Relaxed structures: Im-3 IrP3(100) on F-43m GaAs(100)

1 cell of IrP3(100) on 4 of GaAs(100), with [001] along [01-1]; the film is strained by −0.4% and −0.4% in the plane and +0.2% along its normal. The learned potential PET-MAD placed the film on the substrate, for up to three pairs of terminations. DFT then relaxed up to 6 Å on each side of the interface, with the rest of the substrate held and the rest of the film rigid, and the same atoms of each slab alone.

The interface (32 As, 32 Ga, 24 Ir and 72 P atoms), relaxed in r2SCAN+rVV10:
160
Lattice="0 7.9899 0 -7.9899 0 0 0 0 60.48" pbc="T T F"
As -3.993 1.977 6.988
As -7.988 5.972 6.988
Ga -5.493 1.994 8.773
Ga -2.501 1.994 8.78
Ga -6.496 5.989 8.78
Ga -1.498 5.989 8.773
As -5.992 3.991 10.101
As -1.999 3.994 10.1
As -5.993 7.989 10.1
As -1.997 7.986 10.101
Ga 0 0.022 11.533
Ga -3.995 4.017 11.533
Ga -0.001 3.974 11.532
Ga -3.996 7.969 11.532
As -3.995 1.998 12.948
As 0 1.998 12.948
As -3.995 5.992 12.948
As 0 5.992 12.948
Ga -5.992 1.998 14.36
Ga -1.998 1.998 14.36
Ga -5.992 5.992 14.36
Ga -1.998 5.992 14.36
As -5.992 0 15.773
As -1.998 0 15.773
As -5.992 3.995 15.773
As -1.998 3.995 15.773
Ga -3.995 0 17.185
Ga 0 0 17.185
Ga -3.995 3.995 17.185
Ga 0 3.995 17.185
As -3.995 1.998 18.597
As 0 1.998 18.597
As -3.995 5.992 18.597
As 0 5.992 18.597
Ga -5.992 1.998 20.01
Ga -1.998 1.998 20.01
Ga -5.992 5.992 20.01
Ga -1.998 5.992 20.01
As -5.992 0 21.422
As -1.998 0 21.422
As -5.992 3.995 21.422
As -1.998 3.995 21.422
Ga -3.995 0 22.835
Ga 0 0 22.835
Ga -3.995 3.995 22.835
Ga 0 3.995 22.835
As -7.976 1.998 24.231
As -3.977 1.998 24.23
As -3.991 5.993 24.216
As -0.007 5.993 24.314
Ga -5.978 1.999 25.627
Ga -1.973 1.999 25.64
Ga -5.924 5.994 25.686
Ga -2.074 5.994 25.709
As -5.905 0.043 27.065
As -2.074 0.047 27.087
As -5.905 3.956 27.065
As -2.074 3.951 27.087
Ga -7.97 4.165 28.31
Ga -7.97 7.825 28.31
Ga -4.012 0.139 28.66
Ga -4.011 3.861 28.661
As -0.062 2 29.444
As -4.02 5.995 29.677
P -7.867 5.995 29.762
P -1.928 5.996 30.626
P -4.093 0.864 31.003
P -4.091 3.139 31.004
P -7.036 2.001 31.508
P -1.225 2.002 31.462
Ir -6.068 0.012 32.117
Ir -6.068 3.991 32.117
Ir -2.146 4.064 32.112
Ir -2.147 7.93 32.111
P -0.114 4.852 32.939
P -5.215 5.996 32.922
P -0.115 7.141 32.938
P -3.033 5.997 33.038
P -5.289 0.868 34.041
P -5.289 3.135 34.041
P -2.947 0.893 34.056
P -2.946 3.11 34.056
P -0.132 4.836 35.175
P -0.133 7.156 35.175
P -5.243 5.996 35.257
P -3.027 5.996 35.309
Ir -6.123 0.004 36.077
Ir -2.128 0.004 36.077
Ir -6.123 3.998 36.077
Ir -2.128 3.998 36.077
P -7.009 2.001 36.92
P -1.242 2.001 36.92
P -4.126 0.836 36.972
P -4.126 3.166 36.972
P -6.953 4.883 38.086
P -1.297 4.883 38.086
P -6.953 7.109 38.086
P -1.297 7.109 38.086
P -4.126 0.836 39.201
P -4.126 3.166 39.201
P -7.009 2.001 39.253
P -1.242 2.001 39.253
Ir -6.123 0.003 40.096
Ir -2.128 0.003 40.096
Ir -6.123 3.999 40.096
Ir -2.128 3.999 40.096
P -5.237 5.996 40.939
P -3.014 5.996 40.939
P -0.131 4.831 40.991
P -0.131 7.161 40.991
P -5.292 0.888 42.106
P -2.958 0.888 42.106
P -5.292 3.114 42.105
P -2.958 3.114 42.105
P -0.131 4.831 43.22
P -0.131 7.161 43.22
P -5.237 5.996 43.273
P -3.014 5.996 43.273
Ir -6.123 0.004 44.115
Ir -2.128 0.004 44.115
Ir -6.123 3.998 44.115
Ir -2.128 3.998 44.115
P -4.126 0.836 45.01
P -7.009 2.001 44.958
P -1.242 2.001 44.958
P -4.126 3.166 45.01
P -6.953 4.883 46.125
P -1.297 4.883 46.125
P -6.953 7.109 46.125
P -1.297 7.109 46.124
P -4.126 0.836 47.239
P -4.126 3.166 47.239
P -7.009 2.001 47.292
P -1.242 2.001 47.292
Ir -6.123 0.003 48.134
Ir -2.128 0.003 48.134
Ir -6.123 3.999 48.134
Ir -2.128 3.999 48.134
P -5.237 5.995 48.944
P -3.016 5.996 48.944
P -0.131 4.829 49.011
P -0.132 7.16 49.009
P -5.303 0.886 50.16
P -2.947 0.887 50.158
P -5.303 3.122 50.16
P -2.946 3.121 50.16
P -0.132 4.873 51.232
P -0.131 7.128 51.231
P -5.216 5.998 51.264
P -3.038 5.999 51.267
Ir -6.134 4.053 52.106
Ir -2.12 4.055 52.108
Ir -6.131 7.947 52.107
Ir -2.121 7.945 52.106
P -7.104 2.005 52.64
P -1.152 2.004 52.637
P -4.126 0.934 52.885
P -4.127 3.078 52.884
P -6.984 6.002 53.543
P -1.262 5.997 53.546

The strained slab of Im-3 IrP3(100) alone (24 Ir and 72 P atoms), relaxed in r2SCAN+rVV10:
96
Lattice="0 7.9899 0 -7.9899 0 0 0 0 36" pbc="T T F"
P -7.016 5.998 6.547
P -1.177 5.999 6.546
P -4.097 0.933 7.147
P -4.097 3.075 7.147
P -7.084 2.004 7.396
P -1.11 2.004 7.395
Ir -6.101 4.062 7.962
Ir -2.092 4.063 7.963
Ir -6.102 7.935 7.962
Ir -2.093 7.935 7.962
P -5.189 5.999 8.833
P -3.005 5.999 8.833
P -0.102 4.867 8.87
P -0.102 7.13 8.87
P -5.27 0.881 9.931
P -2.924 0.881 9.931
P -5.27 3.125 9.93
P -2.923 3.126 9.931
P -0.101 4.835 11.101
P -0.101 7.161 11.1
P -5.207 5.997 11.152
P -2.985 5.997 11.152
Ir -6.094 0.005 11.97
Ir -2.099 0.005 11.97
Ir -6.093 4 11.97
Ir -2.099 4 11.97
P -6.979 2.002 12.813
P -1.213 2.002 12.813
P -4.096 0.837 12.865
P -4.096 3.167 12.866
P -6.924 4.885 13.98
P -1.268 4.885 13.98
P -6.924 7.11 13.98
P -1.268 7.11 13.98
P -4.096 0.837 15.095
P -6.979 2.002 15.147
P -1.213 2.003 15.147
P -4.096 3.168 15.095
Ir -6.094 0.005 15.99
Ir -2.098 0.005 15.989
Ir -6.094 4 15.99
Ir -2.099 4 15.989
P -5.208 5.997 16.832
P -2.984 5.997 16.832
P -0.101 4.832 16.884
P -0.101 7.162 16.885
P -5.263 0.89 17.999
P -2.929 0.89 17.999
P -5.263 3.115 17.999
P -2.929 3.115 17.999
P -0.101 4.832 19.114
P -0.101 7.162 19.114
P -5.208 5.997 19.166
P -2.984 5.997 19.166
Ir -6.094 0.005 20.009
Ir -2.099 0.005 20.009
Ir -6.093 4 20.009
Ir -2.099 4 20.009
P -4.096 0.837 20.904
P -6.979 2.002 20.852
P -1.213 2.002 20.852
P -4.096 3.167 20.904
P -6.924 4.885 22.018
P -1.268 4.885 22.018
P -6.924 7.11 22.018
P -1.268 7.11 22.018
P -4.096 0.837 23.133
P -4.096 3.168 23.133
P -6.979 2.002 23.185
P -1.213 2.003 23.185
Ir -6.094 0.005 24.028
Ir -2.098 0.005 24.028
Ir -6.094 4 24.028
Ir -2.099 4 24.028
P -5.207 5.997 24.837
P -2.986 5.997 24.837
P -0.102 4.83 24.904
P -0.102 7.162 24.903
P -5.274 0.888 26.054
P -2.918 0.889 26.052
P -5.273 3.123 26.053
P -2.916 3.123 26.053
P -0.103 4.875 27.126
P -0.101 7.13 27.125
P -5.186 6 27.158
P -3.009 6.001 27.161
Ir -6.104 4.054 27.999
Ir -2.09 4.056 28.001
Ir -6.102 7.949 28
Ir -2.091 7.946 27.999
P -7.075 2.007 28.534
P -1.123 2.005 28.53
P -4.096 0.936 28.778
P -4.098 3.08 28.778
P -6.955 6.003 29.436
P -1.232 5.999 29.44

The interface (32 As, 32 Ga, 24 Ir and 72 P atoms), relaxed in r2SCAN+rVV10:
160
Lattice="0 7.9899 0 -7.9899 0 0 0 0 60.48" pbc="T T F"
Ga 0.001 -0.001 7.766
Ga -3.994 3.994 7.766
As -3.998 1.708 7.86
As -0.006 2.286 7.861
As -0.003 5.703 7.86
As -4.001 6.281 7.861
Ga -5.996 1.995 9.368
Ga -2.002 1.996 9.367
Ga -5.997 5.991 9.367
Ga -2.001 5.99 9.368
As -5.991 3.991 10.815
As -2 3.992 10.816
As -5.995 7.987 10.816
As -1.996 7.986 10.815
Ga -3.995 0 12.223
Ga 0 0 12.223
Ga -3.995 3.995 12.223
Ga 0 3.995 12.223
As -3.995 1.998 13.636
As 0 1.998 13.636
As -3.995 5.992 13.636
As 0 5.992 13.636
Ga -5.992 1.998 15.048
Ga -1.998 1.998 15.048
Ga -5.992 5.992 15.048
Ga -1.998 5.992 15.048
As -5.992 0 16.461
As -1.998 0 16.461
As -5.992 3.995 16.461
As -1.998 3.995 16.461
Ga -3.995 0 17.873
Ga 0 0 17.873
Ga -3.995 3.995 17.873
Ga 0 3.995 17.873
As -3.995 1.998 19.285
As 0 1.998 19.285
As -3.995 5.992 19.285
As 0 5.992 19.285
Ga -5.992 1.998 20.698
Ga -1.998 1.998 20.698
Ga -5.992 5.992 20.698
Ga -1.998 5.992 20.698
As -5.992 0 22.11
As -1.998 0 22.11
As -5.992 3.995 22.11
As -1.998 3.995 22.11
Ga -3.981 4.046 23.54
Ga -0.024 3.975 23.517
Ga -3.972 7.964 23.503
Ga -0.019 0.004 23.55
As -3.92 1.988 24.863
As -0.074 5.955 24.938
As -7.947 2.017 24.97
As -3.939 6.036 25.002
Ga -5.851 1.805 26.298
Ga -6.039 6.129 26.26
Ga -1.988 1.886 26.35
Ga -1.958 6.011 26.56
As -5.708 4.03 27.54
As -6.568 0.026 27.698
As -2.362 0.06 27.938
As -2.087 3.81 27.868
Ga -7.81 3.92 28.655
Ga -4.572 7.569 28.94
P -5.04 5.259 29.446
P -7.277 5.955 29.761
P -2.012 0.733 30.24
P -2.12 3.245 30.233
P -7.093 1.98 30.641
P -5.051 2.029 30.793
Ir -4.006 0.069 31.322
Ir -4.072 4.047 31.286
Ir -0.079 4.064 31.268
Ir -0.06 7.928 31.303
P -3.171 6.042 32.118
P -6.006 7.163 32.148
P -6.057 4.864 32.191
P -0.968 6.003 32.184
P -3.171 0.918 33.305
P -0.85 0.9 33.263
P -3.191 3.148 33.281
P -0.869 3.133 33.273
P -6.029 4.853 34.419
P -6.022 7.18 34.401
P -3.159 6.017 34.466
P -0.935 6.012 34.489
Ir -4.028 0.022 35.301
Ir -0.033 0.022 35.301
Ir -4.028 4.017 35.301
Ir -0.033 4.017 35.301
P -7.137 2.019 36.144
P -4.913 2.019 36.144
P -2.031 0.854 36.196
P -2.031 3.184 36.196
P -7.192 4.902 37.311
P -4.858 4.902 37.311
P -7.192 7.127 37.311
P -4.858 7.127 37.311
P -2.031 0.854 38.426
P -2.031 3.184 38.426
P -7.137 2.02 38.478
P -4.913 2.019 38.478
Ir -4.028 0.022 39.321
Ir -0.033 0.022 39.32
Ir -4.028 4.017 39.321
Ir -0.033 4.017 39.32
P -6.026 4.849 40.215
P -3.142 6.014 40.163
P -0.919 6.014 40.163
P -6.025 7.179 40.216
P -3.197 0.907 41.33
P -0.863 0.907 41.33
P -3.197 3.132 41.33
P -0.863 3.132 41.33
P -6.025 4.849 42.445
P -6.026 7.179 42.445
P -3.142 6.014 42.497
P -0.919 6.014 42.497
Ir -4.028 0.022 43.339
Ir -0.033 0.022 43.34
Ir -4.028 4.017 43.34
Ir -0.033 4.017 43.34
P -2.031 0.854 44.234
P -7.137 2.019 44.182
P -4.913 2.019 44.182
P -2.031 3.184 44.235
P -7.192 4.902 45.349
P -4.858 4.902 45.349
P -7.192 7.127 45.349
P -4.858 7.127 45.349
P -2.031 0.854 46.464
P -7.137 2.02 46.516
P -4.913 2.019 46.516
P -2.031 3.184 46.464
Ir -4.028 0.022 47.359
Ir -0.033 0.022 47.359
Ir -4.028 4.017 47.359
Ir -0.033 4.017 47.359
P -6.026 4.847 48.235
P -3.142 6.014 48.168
P -0.92 6.014 48.168
P -6.027 7.179 48.234
P -3.208 0.904 49.385
P -0.852 0.906 49.383
P -3.208 3.14 49.384
P -0.851 3.139 49.384
P -6.027 4.892 50.457
P -3.121 6.017 50.489
P -0.943 6.018 50.492
P -6.025 7.147 50.456
Ir -4.038 4.071 51.33
Ir -0.025 4.073 51.332
Ir -4.036 7.966 51.331
Ir -0.026 7.963 51.33
P -7.047 2.022 51.861
P -5.009 2.024 51.865
P -2.031 0.953 52.109
P -2.032 3.097 52.108
P -7.157 6.016 52.771
P -4.889 6.02 52.767
